Relaxed structures: Fm-3m BaTe(100) on P63/mmc Sc2O2S(0001)

5 cells of BaTe(100) on 12 of Sc2O2S(0001), with [001] along [11-20]; the film is strained by +4.4% and +0.5% in the plane and −0.4% along its normal. The learned potential PET-MAD placed the film on the substrate, for up to three pairs of terminations. DFT then relaxed up to 6 Å on each side of the interface, with the rest of the substrate held and the rest of the film rigid, and the same atoms of each slab alone.

The interface (30 Ba, 72 O, 36 S, 72 Sc and 30 Te atoms), relaxed in r2SCAN+rVV10:
240
Lattice="7.0548 0 0 -3.5274 18.3288 0 0 0 51.2" pbc="T T F"
O -0.003 2.038 6.884
O 3.525 2.038 6.884
O 1.761 5.092 6.884
O 5.288 5.092 6.884
O -0.003 8.147 6.884
O 3.525 8.147 6.884
O -1.766 11.202 6.884
O 1.761 11.202 6.884
O -0.003 14.257 6.884
O 3.525 14.257 6.884
O -1.766 17.311 6.884
O 1.761 17.311 6.884
Sc 1.759 1.018 7.46
Sc 5.287 1.018 7.46
Sc -0.004 4.072 7.46
Sc 3.523 4.072 7.46
Sc 1.759 7.127 7.46
Sc 5.287 7.127 7.46
Sc -0.004 10.182 7.46
Sc 3.523 10.182 7.46
Sc -1.768 13.237 7.46
Sc 1.759 13.237 7.46
Sc -0.004 16.292 7.46
Sc 3.523 16.292 7.46
S 3.523 -0.001 9.244
S 7.051 -0.001 9.244
S 1.76 3.054 9.244
S 5.287 3.054 9.244
S -0.004 6.109 9.244
S 3.523 6.109 9.244
S 1.76 9.163 9.244
S 5.287 9.163 9.244
S -0.004 12.218 9.244
S 3.523 12.218 9.244
S -1.768 15.273 9.244
S 1.76 15.273 9.244
Sc 1.76 1.016 11.032
Sc 5.288 1.016 11.032
Sc -0.003 4.071 11.032
Sc 3.524 4.071 11.032
Sc 1.76 7.126 11.032
Sc 5.288 7.126 11.032
Sc -0.003 10.181 11.032
Sc 3.524 10.181 11.032
Sc -1.767 13.236 11.032
Sc 1.76 13.236 11.032
Sc -0.003 16.291 11.032
Sc 3.524 16.291 11.032
O -0.004 2.036 11.548
O 3.523 2.036 11.548
O 1.76 5.091 11.548
O 5.287 5.091 11.548
O -0.004 8.146 11.548
O 3.523 8.146 11.548
O -1.768 11.201 11.548
O 1.76 11.201 11.548
O -0.004 14.255 11.548
O 3.523 14.255 11.548
O -1.768 17.31 11.548
O 1.76 17.31 11.548
O 1.764 1.018 13.178
O 5.291 1.018 13.178
O 0 4.073 13.178
O 3.527 4.073 13.178
O 1.764 7.128 13.178
O 5.291 7.128 13.178
O 0 10.183 13.178
O 3.527 10.183 13.178
O -1.764 13.238 13.178
O 1.764 13.238 13.178
O 0 16.292 13.178
O 3.527 16.292 13.178
Sc 0 2.036 13.702
Sc 3.527 2.036 13.702
Sc 1.764 5.091 13.702
Sc 5.291 5.091 13.702
Sc 0 8.146 13.702
Sc 3.527 8.146 13.702
Sc -1.764 11.201 13.702
Sc 1.764 11.201 13.702
Sc 0 14.256 13.702
Sc 3.527 14.256 13.702
Sc -1.764 17.311 13.702
Sc 1.764 17.311 13.702
S 0 0 15.494
S 3.527 0 15.494
S 1.764 3.055 15.494
S 5.291 3.055 15.494
S 0 6.11 15.494
S 3.527 6.11 15.494
S -1.764 9.164 15.494
S 1.764 9.164 15.494
S 0 12.219 15.494
S 3.527 12.219 15.494
S -1.764 15.274 15.494
S 1.764 15.274 15.494
Sc 0 2.036 17.287
Sc 3.527 2.036 17.287
Sc 1.764 5.091 17.287
Sc 5.291 5.091 17.287
Sc 0 8.146 17.287
Sc 3.527 8.146 17.287
Sc -1.764 11.201 17.287
Sc 1.764 11.201 17.287
Sc 0 14.256 17.287
Sc 3.527 14.256 17.287
Sc -1.764 17.311 17.287
Sc 1.764 17.311 17.287
O 1.764 1.018 17.811
O 5.291 1.018 17.811
O 0 4.073 17.811
O 3.527 4.073 17.811
O 1.764 7.128 17.811
O 5.291 7.128 17.811
O 0 10.183 17.811
O 3.527 10.183 17.811
O -1.764 13.238 17.811
O 1.764 13.238 17.811
O 0 16.292 17.811
O 3.527 16.292 17.811
O 0.006 2.045 19.43
O 3.522 2.033 19.434
O 1.769 5.09 19.441
O 5.287 5.097 19.432
O 0.001 8.146 19.436
O 3.524 8.146 19.445
O -1.763 11.197 19.436
O 1.762 11.202 19.444
O -0.003 14.249 19.434
O 3.534 14.259 19.439
O -1.758 17.304 19.432
O 1.756 17.317 19.434
Sc 1.762 1.013 19.946
Sc 5.294 1.022 19.939
Sc 3.534 4.073 19.943
Sc 1.756 7.129 19.948
Sc 3.533 10.183 19.949
Sc 1.76 13.236 19.946
Sc 3.528 16.291 19.94
Sc -0.006 4.083 19.953
Sc 5.298 7.138 19.973
Sc -0.009 10.187 19.98
Sc -1.756 13.235 19.975
Sc -0.003 16.285 19.962
S 0.03 0.005 21.684
S 5.281 3.052 21.703
S -0.015 6.093 21.747
S 1.724 9.175 21.745
S 3.569 12.232 21.72
S 1.726 15.285 21.697
S 1.775 3.055 21.772
S 3.548 6.116 21.766
S -1.729 9.144 21.783
S -0.048 12.206 21.8
S -1.709 15.266 21.805
S -0.039 18.322 21.789
Sc 5.296 0.995 23.416
Sc 1.766 7.151 23.422
Sc 3.522 10.194 23.385
Sc 1.772 13.238 23.367
Sc 3.522 16.279 23.371
Sc 0.014 4.038 23.542
Sc 3.526 4.099 23.48
Sc 1.751 1.05 23.575
Sc 5.251 7.092 23.723
Sc 0.038 16.326 23.728
Sc 0.051 10.17 23.798
Sc -1.814 13.25 23.796
O -0.06 1.966 23.979
O 1.839 11.284 24.036
O 3.438 14.303 23.987
O 1.854 17.311 23.96
O 5.318 4.955 24.075
O 1.743 5.178 24.141
O 3.484 8.247 24.091
O 3.599 2.099 24.182
O 0.01 8.009 24.182
O -1.81 11.124 24.238
O -1.86 17.355 24.225
O 0.082 14.25 24.252
Ba 4.404 2.691 26.911
Ba 0.911 6.372 26.87
Te 4.471 6.452 26.914
Te 0.77 10.047 26.926
Ba 4.375 10.061 26.899
Te -2.522 13.648 26.947
Ba 0.908 13.706 26.942
Te 0.918 2.732 26.97
Te 0.76 17.294 26.959
Ba -2.675 17.367 26.95
Ba 0.888 2.715 30.411
Te 4.414 2.697 30.387
Te 0.9 6.376 30.369
Ba 4.426 6.382 30.38
Ba 0.856 10.028 30.39
Te 4.383 10.042 30.385
Ba -2.62 13.686 30.411
Te 0.907 13.698 30.407
Te -2.673 17.358 30.409
Ba 0.854 17.357 30.418
Te 0.881 2.701 33.888
Ba 4.408 2.701 33.888
Ba 0.881 6.367 33.888
Te 4.408 6.367 33.888
Te 0.881 10.033 33.888
Ba 4.408 10.033 33.888
Ba 0.881 13.698 33.888
Te 4.408 13.698 33.888
Ba -2.646 17.364 33.888
Te 0.881 17.364 33.888
Ba 0.881 2.701 37.383
Te 4.408 2.701 37.383
Te 0.881 6.367 37.383
Ba 4.408 6.367 37.383
Ba 0.881 10.033 37.383
Te 4.408 10.033 37.383
Te 0.881 13.698 37.383
Ba 4.408 13.698 37.383
Te -2.646 17.364 37.383
Ba 0.881 17.364 37.383
Te 0.883 2.702 40.863
Ba 4.412 2.706 40.888
Ba 0.885 6.371 40.888
Te 4.411 6.368 40.863
Te 0.883 10.034 40.863
Ba 4.412 10.037 40.888
Ba 0.885 13.703 40.888
Te 4.411 13.699 40.863
Ba -2.643 17.369 40.888
Te 0.883 17.365 40.863
Ba 0.882 2.703 44.262
Te 4.41 2.704 44.347
Te 0.883 6.369 44.347
Ba 4.41 6.368 44.262
Ba 0.883 10.034 44.262
Te 4.41 10.035 44.347
Te 0.883 13.701 44.347
Ba 4.41 13.7 44.262
Te -2.644 17.366 44.347
Ba 0.882 17.366 44.262

The strained slab of Fm-3m BaTe(100) alone (30 Ba and 30 Te atoms), relaxed in r2SCAN+rVV10:
60
Lattice="7.0548 0 0 -3.5274 18.3288 0 0 0 30.72" pbc="T T F"
Te 0.884 2.701 6.649
Te 4.412 6.367 6.649
Te 0.884 10.032 6.649
Te 4.412 13.698 6.649
Te 0.884 17.364 6.649
Ba 4.411 2.698 6.733
Ba 0.884 6.364 6.733
Ba 4.411 10.03 6.733
Ba 0.884 13.696 6.733
Ba -2.644 17.361 6.733
Ba 0.882 2.698 10.107
Te 4.41 2.7 10.133
Te 0.883 6.366 10.133
Ba 4.409 6.364 10.107
Ba 0.882 10.029 10.107
Te 4.41 10.031 10.133
Te 0.883 13.697 10.133
Ba 4.409 13.695 10.107
Te -2.645 17.363 10.133
Ba 0.882 17.361 10.107
Te 0.882 2.698 13.612
Ba 4.41 2.698 13.612
Ba 0.882 6.363 13.612
Te 4.41 6.363 13.612
Te 0.882 10.029 13.612
Ba 4.41 10.029 13.612
Ba 0.882 13.695 13.612
Te 4.41 13.695 13.612
Ba -2.645 17.361 13.612
Te 0.882 17.361 13.612
Ba 0.882 2.698 17.106
Te 4.41 2.698 17.106
Te 0.882 6.363 17.106
Ba 4.41 6.363 17.106
Ba 0.882 10.029 17.106
Te 4.41 10.029 17.106
Te 0.882 13.695 17.106
Ba 4.41 13.695 17.106
Te -2.645 17.361 17.106
Ba 0.882 17.361 17.106
Te 0.885 2.699 20.586
Ba 4.413 2.702 20.612
Ba 0.886 6.368 20.612
Te 4.412 6.364 20.586
Te 0.885 10.03 20.586
Ba 4.413 10.034 20.612
Ba 0.886 13.699 20.612
Te 4.412 13.696 20.586
Ba -2.641 17.365 20.612
Te 0.885 17.362 20.586
Ba 0.884 2.699 23.986
Ba 4.411 6.365 23.986
Ba 0.884 10.03 23.986
Ba 4.411 13.696 23.986
Ba 0.884 17.362 23.986
Te 4.412 2.7 24.071
Te 0.884 6.366 24.071
Te 4.412 10.031 24.071
Te 0.885 13.697 24.071
Te -2.643 17.363 24.071
